Relaxed structures from a DFT study of the etch step SOCl2(g) → Cl (on 1 Hf) + SOCl (on 2 Hf and 1 O) (SOCl2 breaking its S-Cl bond) on bare monoclinic HfO2(-111)

They can include metastable forms and reference structures, such as a clean host or a free molecule. Learned potentials proposed many of the starting structures, and made any amorphous part.

A slab (Cl2Hf36O73S), relaxed in r2SCAN+rVV10 with the first 36 atoms held:
112
Lattice="11.8704 0 0 -4.9449 11.0328 0 0 0 27.5" pbc="T T F"
O 7.925 3.174 6
O 2.319 6.852 6
O -3.286 10.529 6
O 10.59 0.415 6.448
O 4.985 4.093 6.448
O -0.62 7.771 6.448
O 4.385 0.5 6.553
O -1.22 4.177 6.553
O 5.045 7.855 6.553
O 8.164 0.628 6.949
Hf 9.442 2.306 6.904
O 2.559 4.306 6.949
Hf 3.837 5.984 6.904
O -3.046 7.983 6.949
Hf -1.768 9.662 6.904
O 1.771 1.988 7.136
O 8.036 5.665 7.136
O 2.431 9.343 7.136
Hf 3.791 2.556 7.16
Hf -1.815 6.234 7.16
Hf 4.451 9.911 7.16
Hf 6.25 0.095 7.445
Hf 0.579 0.316 7.425
Hf 0.645 3.773 7.445
Hf 6.844 3.994 7.425
Hf 6.91 7.45 7.445
Hf 1.239 7.671 7.425
O 5.826 2.099 7.943
O 0.221 5.776 7.943
O 6.486 9.454 7.943
O -0.571 2.208 8.154
O 5.695 5.886 8.154
O 0.089 9.564 8.154
O 8.513 3.061 8.492
O 2.908 6.738 8.492
O -2.697 10.416 8.492
O 3.724 2.885 9.137
O -1.863 6.568 9.135
O 4.394 10.258 9.127
O 6.629 0.167 9.506
O 1.037 3.864 9.5
O 7.301 7.531 9.496
O 0.224 0.268 9.728
O 6.497 3.946 9.739
O 0.892 7.619 9.733
Hf -0.112 5.688 10.036
Hf 6.137 9.38 10.029
Hf 5.47 2.046 10.081
O -1.403 4.119 10.19
O 4.875 7.787 10.182
O 4.22 0.417 10.253
Hf -0.274 2.261 10.265
Hf 5.984 5.918 10.277
Hf 0.362 9.595 10.275
Hf 8.529 3.526 10.516
Hf 2.94 7.19 10.459
O -1.58 9.023 10.542
Hf -2.691 10.891 10.474
O 9.66 1.678 10.577
O 4.039 5.364 10.566
Hf 8.375 0.117 10.733
Hf -2.834 7.428 10.741
Hf 2.807 3.738 10.799
O 2.436 9.19 11.036
O 1.755 1.836 11.059
O 8.035 5.514 11.057
O 7.232 1.912 11.287
O 1.625 5.597 11.297
O -4.006 9.262 11.276
O 5.162 10.233 11.639
O 4.501 2.907 11.652
O -1.059 6.588 11.657
O -0.233 2.831 12.246
O 6.012 6.418 12.283
O 0.395 9.921 12.348
O 8.799 3.556 12.642
O 3.199 7.296 12.575
O -2.378 10.861 12.551
O -3.158 7.366 12.84
O 3.058 11.008 12.82
O 2.453 3.703 12.916
Hf 2.197 9.05 13.171
Hf 1.36 1.829 13.34
Hf 7.671 5.425 13.329
Hf 2.003 5.712 13.348
Hf -3.632 9.335 13.33
Hf 7.577 1.965 13.418
O 0.227 0.123 13.535
O 5.585 1.376 13.618
O 6.474 3.751 13.581
Hf -1.125 6.914 13.624
Hf 5.134 10.605 13.602
Hf -0.713 10.861 13.73
Hf 4.453 3.214 13.838
Hf -1.212 3.5 13.838
O 0.096 5.203 13.844
O 0.916 7.549 13.763
Hf 5.098 7.129 13.901
O 6.367 8.856 13.91
O 9.613 1.591 14.056
O 3.852 5.415 14.207
O 3.179 1.564 14.265
O -2.33 5.376 14.299
O -1.732 9.01 14.254
O 3.915 9.038 14.3
O 0.3 2.628 14.759
O 6.617 6.266 14.764
O 1.062 10.113 14.987
O 7.507 0.981 15.475
S 6.456 0.113 16.064
Cl 4.865 3.194 16.229
Cl 2.621 9.903 17.329

A slab (Cl2Hf36O73S), relaxed in r2SCAN+rVV10 with the first 36 atoms held:
112
Lattice="11.8704 0 0 -4.9449 11.0328 0 0 0 27.5" pbc="T T F"
O 7.925 3.174 6
O 2.319 6.852 6
O -3.286 10.529 6
O 10.59 0.415 6.448
O 4.985 4.093 6.448
O -0.62 7.771 6.448
O 4.385 0.5 6.553
O -1.22 4.177 6.553
O 5.045 7.855 6.553
O 8.164 0.628 6.949
Hf 9.442 2.306 6.904
O 2.559 4.306 6.949
Hf 3.837 5.984 6.904
O -3.046 7.983 6.949
Hf -1.768 9.662 6.904
O 1.771 1.988 7.136
O 8.036 5.665 7.136
O 2.431 9.343 7.136
Hf 3.791 2.556 7.16
Hf -1.815 6.234 7.16
Hf 4.451 9.911 7.16
Hf 6.25 0.095 7.445
Hf 0.579 0.316 7.425
Hf 0.645 3.773 7.445
Hf 6.844 3.994 7.425
Hf 6.91 7.45 7.445
Hf 1.239 7.671 7.425
O 5.826 2.099 7.943
O 0.221 5.776 7.943
O 6.486 9.454 7.943
O -0.571 2.208 8.154
O 5.695 5.886 8.154
O 0.089 9.564 8.154
O 8.513 3.061 8.492
O 2.908 6.738 8.492
O -2.697 10.416 8.492
O 3.735 2.904 9.138
O -1.87 6.568 9.125
O 4.397 10.247 9.13
O 6.637 0.179 9.498
O 1.038 3.856 9.5
O 7.291 7.534 9.491
O 0.23 0.267 9.734
O 6.491 3.939 9.732
O 0.887 7.615 9.734
Hf 5.479 2.026 10.036
Hf -0.111 5.698 10.037
Hf 6.142 9.376 10.031
O 4.214 0.431 10.188
O -1.387 4.106 10.203
O 4.869 7.786 10.204
Hf -0.284 2.241 10.274
Hf 5.982 5.914 10.263
Hf 0.373 9.592 10.27
Hf 8.541 3.537 10.498
Hf 2.927 7.202 10.509
Hf -2.671 10.899 10.495
O 9.64 1.668 10.568
O 4.047 5.348 10.59
O -1.569 9.029 10.567
Hf 8.37 0.077 10.738
Hf -2.84 7.434 10.73
Hf 2.77 3.761 10.771
O 8.033 5.512 11.039
O 2.427 9.184 11.046
O 1.768 1.85 11.062
O 7.22 1.919 11.279
O 1.614 5.591 11.291
O -3.994 9.27 11.27
O -1.104 6.577 11.62
O 5.18 10.245 11.646
O 4.516 2.873 11.661
O -0.276 2.683 12.284
O 6.041 6.433 12.258
O 0.407 10.082 12.274
O 8.828 3.568 12.619
O 3.21 7.234 12.649
O -2.386 10.906 12.594
O 8.033 0.003 12.827
O -3.176 7.363 12.828
O 2.453 3.702 12.889
Hf 1.407 1.786 13.347
Hf 7.614 2.002 13.329
Hf 7.678 5.461 13.348
Hf 2.071 9.138 13.339
Hf -3.588 9.371 13.318
Hf 1.975 5.696 13.4
O 6.492 3.788 13.635
Hf -1.16 6.896 13.591
O 0.846 7.479 13.6
Hf 5.126 10.601 13.613
O 0.228 0.124 13.65
Hf 4.488 3.177 13.65
O 0.033 5.144 13.697
Hf 5.12 7.211 13.819
O 6.371 8.858 13.831
O 5.711 1.462 13.861
Hf -1.195 3.477 13.863
Hf -0.535 10.801 13.867
O 9.472 1.596 14.228
O 3.985 5.304 14.196
O -1.737 8.967 14.224
O 3.268 1.61 14.29
O -2.353 5.366 14.339
O 3.939 9.054 14.319
O 0.34 2.636 14.77
O 6.591 6.302 14.763
O 0.995 9.944 14.771
O 2.011 5.635 15.722
S 3.377 5.598 16.296
Cl 4.013 3.575 16.503
Cl 2.881 5.807 18.331

A slab (Cl2Hf36O73S), relaxed in r2SCAN+rVV10 with the first 36 atoms held:
112
Lattice="11.8704 0 0 -4.9449 11.0328 0 0 0 27.5" pbc="T T F"
O 7.925 3.174 6
O 2.319 6.852 6
O -3.286 10.529 6
O 10.59 0.415 6.448
O 4.985 4.093 6.448
O -0.62 7.771 6.448
O 4.385 0.5 6.553
O -1.22 4.177 6.553
O 5.045 7.855 6.553
O 8.164 0.628 6.949
Hf 9.442 2.306 6.904
O 2.559 4.306 6.949
Hf 3.837 5.984 6.904
O -3.046 7.983 6.949
Hf -1.768 9.662 6.904
O 1.771 1.988 7.136
O 8.036 5.665 7.136
O 2.431 9.343 7.136
Hf 3.791 2.556 7.16
Hf -1.815 6.234 7.16
Hf 4.451 9.911 7.16
Hf 6.25 0.095 7.445
Hf 0.579 0.316 7.425
Hf 0.645 3.773 7.445
Hf 6.844 3.994 7.425
Hf 6.91 7.45 7.445
Hf 1.239 7.671 7.425
O 5.826 2.099 7.943
O 0.221 5.776 7.943
O 6.486 9.454 7.943
O -0.571 2.208 8.154
O 5.695 5.886 8.154
O 0.089 9.564 8.154
O 8.513 3.061 8.492
O 2.908 6.738 8.492
O -2.697 10.416 8.492
O 3.735 2.889 9.133
O -1.869 6.567 9.13
O 4.398 10.248 9.13
O 6.634 0.185 9.499
O 1.033 3.857 9.498
O 7.297 7.535 9.496
O 0.227 0.262 9.733
O 6.49 3.939 9.733
O 0.883 7.619 9.733
Hf 5.482 2.027 10.04
Hf -0.118 5.7 10.03
Hf 6.146 9.378 10.032
O 4.214 0.429 10.208
O -1.391 4.107 10.198
O 4.876 7.786 10.196
Hf -0.289 2.24 10.269
Hf 5.979 5.916 10.273
Hf 0.372 9.597 10.282
Hf 8.539 3.536 10.502
Hf 2.933 7.22 10.494
Hf -2.669 10.886 10.501
O 9.644 1.669 10.573
O 4.037 5.352 10.573
O -1.571 9.022 10.571
Hf 8.371 0.078 10.739
Hf 2.776 3.757 10.748
Hf -2.839 7.427 10.741
O 1.757 1.835 11.047
O 8.027 5.511 11.042
O 2.421 9.199 11.033
O 7.222 1.918 11.281
O 1.617 5.598 11.272
O -3.991 9.269 11.279
O -1.09 6.558 11.643
O 5.176 10.239 11.644
O 4.52 2.893 11.652
O -0.273 2.713 12.283
O 6.004 6.393 12.281
O 0.387 10.05 12.296
O 8.825 3.563 12.625
O 3.212 7.259 12.608
O -2.389 10.915 12.624
O 8.032 0 12.829
O 2.427 3.686 12.833
O -3.182 7.348 12.829
Hf 1.402 1.772 13.307
Hf 7.604 1.999 13.333
Hf 7.673 5.457 13.35
Hf 1.998 5.69 13.319
Hf 2.073 9.132 13.335
Hf -3.599 9.351 13.33
O 0.217 0.108 13.641
Hf 4.464 3.232 13.648
O 6.485 3.785 13.635
Hf -1.145 6.893 13.614
O 0.874 7.462 13.639
Hf 5.123 10.572 13.614
O 5.683 1.462 13.829
O 0.089 5.142 13.837
O 6.359 8.826 13.834
Hf -1.187 3.466 13.878
Hf 5.071 7.149 13.866
Hf -0.525 10.813 13.911
O 9.472 1.596 14.231
O 3.857 5.31 14.206
O -1.736 8.93 14.222
O 3.238 1.685 14.291
O -2.339 5.353 14.33
O 3.933 9.034 14.322
O 0.349 2.595 14.776
O 6.585 6.272 14.774
O 1.017 9.942 14.776
Cl 4.655 3.236 16.549
Cl 3.816 0.096 16.799
S 2.884 2.031 16.938
O 2.582 2.222 18.325
